Relaxed structures from a DFT study of the bcc Mo(110) / 3 atomic planes of N-terminated rock-salt TiN(111) / bcc Mo(110) junction

They can include metastable forms and reference structures, such as a clean host or a free molecule. Learned potentials proposed many of the starting structures, and made any amorphous part.

The stack (Mo98N18Ti9), relaxed in r2SCAN under constraints:
125
Lattice="5.2111 0 0 -2.4472 13.4455 0 0 0 37" pbc="T T F"
Mo 3.786 0.672 6.5
Mo 0.936 2.017 6.5
Mo 3.297 3.361 6.5
Mo 0.446 4.706 6.5
Mo 2.807 6.05 6.5
Mo -0.043 7.395 6.5
Mo 2.318 8.74 6.5
Mo -0.533 10.084 6.5
Mo 1.828 11.429 6.5
Mo -1.022 12.773 6.5
Mo 0 0 8.73
Mo 2.361 1.345 8.73
Mo -0.489 2.689 8.73
Mo 1.871 4.034 8.73
Mo -0.979 5.378 8.73
Mo 1.382 6.723 8.73
Mo -1.468 8.067 8.73
Mo 0.893 9.412 8.73
Mo -1.958 10.756 8.73
Mo 0.403 12.101 8.73
Mo 3.311 3.355 10.948
Mo 0.46 4.708 10.946
Mo 2.807 6.062 10.945
Mo -0.059 7.414 10.94
Mo 2.296 8.751 10.947
Mo 3.8 0.658 10.958
Mo 0.951 2.006 10.957
Mo -0.548 10.088 10.958
Mo 1.822 11.423 10.962
Mo -1.016 12.763 10.96
Mo 4.198 5.393 13.138
Mo 1.303 6.743 13.147
Mo 0.066 0.001 13.192
Mo 2.46 1.334 13.176
Mo -0.384 2.677 13.176
Mo 1.925 4.028 13.181
Mo 3.654 8.083 13.176
Mo 0.82 9.427 13.203
Mo 3.222 10.773 13.215
Mo 0.423 12.116 13.212
Mo 4.301 1.137 15.5
Mo 1.727 2.631 15.514
Mo 4.407 4.136 15.501
Mo 1.922 5.693 15.513
Mo -0.552 7.197 15.484
Mo 2.062 8.688 15.46
Mo -0.605 10.176 15.465
Mo 1.934 11.644 15.48
Mo -0.732 13.114 15.488
N 2.711 4.084 16.738
N 0.187 5.578 16.69
N 2.882 7.128 16.675
N 0.272 8.654 16.7
N 2.845 10.143 16.735
N 2.598 1.133 16.791
N 0.032 2.599 16.777
N 0.194 11.633 16.76
N 2.768 13.115 16.783
Ti 1.093 7.112 17.849
Ti 0.998 4.13 17.935
Ti 3.662 5.627 17.889
Ti -1.506 8.605 17.889
Ti 1.088 10.101 17.918
Ti 0.902 1.149 18.021
Ti 3.545 2.634 17.98
Ti -1.539 11.605 17.95
Ti 1.055 13.101 17.978
N -0.716 4.177 19.132
N 1.963 5.662 19.092
N -0.603 7.129 19.078
N 1.993 8.592 19.085
N -0.645 10.074 19.108
N 1.915 11.563 19.133
N 4.323 1.132 19.193
N 1.808 2.683 19.18
N -0.723 13.052 19.169
Mo 2.546 1.064 20.386
Mo 0.072 2.567 20.356
Mo 2.798 4.125 20.368
Mo 0.268 5.63 20.355
Mo 2.906 7.124 20.369
Mo 0.281 8.593 20.381
Mo 2.826 10.063 20.389
Mo 0.154 11.53 20.404
Mo 2.698 13.019 20.409
Mo 3.556 0.179 22.693
Mo 0.696 1.52 22.723
Mo 3.013 2.869 22.733
Mo 0.075 4.235 22.689
Mo 2.382 5.586 22.694
Mo -0.462 6.929 22.693
Mo 1.932 8.262 22.678
Mo -0.872 9.592 22.658
Mo 1.54 10.936 22.655
Mo -1.268 12.281 22.667
Mo 2.058 0.849 24.931
Mo 4.404 2.2 24.926
Mo 1.539 3.555 24.925
Mo 3.898 4.907 24.922
Mo 1.047 6.257 24.913
Mo 3.409 7.604 24.913
Mo 0.567 8.946 24.91
Mo 2.94 10.285 24.909
Mo 0.099 11.621 24.912
Mo 2.466 12.957 24.923
Mo 3.467 0.195 27.141
Mo 0.617 1.54 27.141
Mo 2.977 2.884 27.141
Mo 0.127 4.229 27.141
Mo 2.488 5.573 27.141
Mo -0.362 6.918 27.141
Mo 1.998 8.262 27.141
Mo -0.852 9.607 27.141
Mo 1.509 10.951 27.141
Mo -1.341 12.296 27.141
Mo 2.042 0.867 29.372
Mo 4.403 2.212 29.372
Mo 1.552 3.556 29.372
Mo 3.913 4.901 29.372
Mo 1.063 6.246 29.372
Mo 3.424 7.59 29.372
Mo 0.573 8.935 29.372
Mo 2.934 10.279 29.372
Mo 0.084 11.624 29.372
Mo 2.445 12.968 29.372

One of the parted halves (Mo49N18Ti9), relaxed in r2SCAN with the first 20 atoms held:
76
Lattice="5.2111 0 0 -2.4472 13.4455 0 0 0 37" pbc="T T F"
Mo 3.786 0.672 6.5
Mo 0.936 2.017 6.5
Mo 3.297 3.361 6.5
Mo 0.446 4.706 6.5
Mo 2.807 6.05 6.5
Mo -0.043 7.395 6.5
Mo 2.318 8.74 6.5
Mo -0.533 10.084 6.5
Mo 1.828 11.429 6.5
Mo -1.022 12.773 6.5
Mo 0 0 8.73
Mo 2.361 1.345 8.73
Mo -0.489 2.689 8.73
Mo 1.871 4.034 8.73
Mo -0.979 5.378 8.73
Mo 1.382 6.723 8.73
Mo -1.468 8.067 8.73
Mo 0.893 9.412 8.73
Mo -1.958 10.756 8.73
Mo 0.403 12.101 8.73
Mo 0.958 2.008 10.947
Mo 3.304 3.358 10.923
Mo 0.444 4.717 10.932
Mo 2.782 6.079 10.945
Mo 3.82 0.66 10.954
Mo -0.082 7.421 10.958
Mo 2.286 8.754 10.975
Mo -0.546 10.091 10.983
Mo 1.836 11.426 10.984
Mo -0.994 12.762 10.97
Mo 1.865 4.026 13.144
Mo 4.165 5.368 13.125
Mo 0.126 0.038 13.203
Mo 2.47 1.377 13.164
Mo -0.425 2.707 13.155
Mo 1.275 6.714 13.167
Mo 3.65 8.075 13.215
Mo 0.499 12.139 13.224
Mo 0.851 9.432 13.251
Mo -1.929 10.787 13.251
Mo 4.258 0.984 15.449
Mo 2.121 5.755 15.43
Mo -0.403 7.248 15.42
Mo 1.723 2.644 15.482
Mo -0.668 4.23 15.477
Mo 2.164 8.699 15.458
Mo -0.538 10.146 15.493
Mo 1.982 11.593 15.493
Mo -0.685 12.998 15.474
N 2.806 4.016 16.539
N 0.049 2.495 16.573
N 0.369 5.597 16.576
N 3.037 7.149 16.648
N 2.619 1.089 16.662
N 0.408 8.658 16.711
N 2.951 10.136 16.745
N 2.831 13.067 16.716
N 0.281 11.595 16.757
Ti 1.004 1.132 18.203
Ti 3.652 2.63 18.155
Ti 1.113 4.164 18.17
Ti 3.759 5.681 18.182
Ti 1.169 7.166 18.194
Ti -1.441 8.643 18.234
Ti 1.144 13.081 18.249
Ti 1.151 10.12 18.267
Ti -1.462 11.6 18.268
N 1.909 2.643 18.906
N -0.634 4.128 18.865
N 2.032 5.629 18.91
N 4.47 1.155 18.958
N -0.545 7.121 18.962
N 2.055 8.608 19.002
N -0.57 10.108 19.032
N 2.022 11.61 19.035
N -0.592 13.109 19.006

One of the parted halves (Mo50), relaxed in r2SCAN with the first 20 atoms held:
50
Lattice="5.2111 0 0 -2.4472 13.4455 0 0 0 37" pbc="T T F"
Mo 3.467 0.195 27.141
Mo 0.617 1.54 27.141
Mo 2.977 2.884 27.141
Mo 0.127 4.229 27.141
Mo 2.488 5.573 27.141
Mo -0.362 6.918 27.141
Mo 1.998 8.262 27.141
Mo -0.852 9.607 27.141
Mo 1.509 10.951 27.141
Mo -1.341 12.296 27.141
Mo 2.042 0.867 29.372
Mo 4.403 2.212 29.372
Mo 1.552 3.556 29.372
Mo 3.913 4.901 29.372
Mo 1.063 6.246 29.372
Mo 3.424 7.59 29.372
Mo 0.573 8.935 29.372
Mo 2.934 10.279 29.372
Mo 0.084 11.624 29.372
Mo 2.445 12.968 29.372
Mo 2.04 0.868 20.545
Mo 4.401 2.212 20.545
Mo 1.551 3.558 20.545
Mo 3.912 4.901 20.545
Mo 1.062 6.248 20.545
Mo 3.423 7.59 20.545
Mo 0.572 8.937 20.546
Mo 2.933 10.279 20.545
Mo 0.082 11.625 20.545
Mo 2.442 12.968 20.545
Mo 3.466 0.196 22.668
Mo 0.615 1.54 22.668
Mo 2.976 2.885 22.669
Mo 0.126 4.229 22.668
Mo 2.487 5.574 22.669
Mo -0.363 6.918 22.668
Mo 1.998 8.263 22.669
Mo -0.853 9.608 22.668
Mo 1.508 10.952 22.669
Mo -1.343 12.297 22.668
Mo 2.041 0.867 24.91
Mo 4.402 2.212 24.91
Mo 1.552 3.557 24.911
Mo 3.912 4.901 24.91
Mo 1.062 6.246 24.91
Mo 3.423 7.591 24.91
Mo 0.573 8.935 24.91
Mo 2.934 10.28 24.911
Mo 0.083 11.624 24.91
Mo 2.444 12.969 24.91
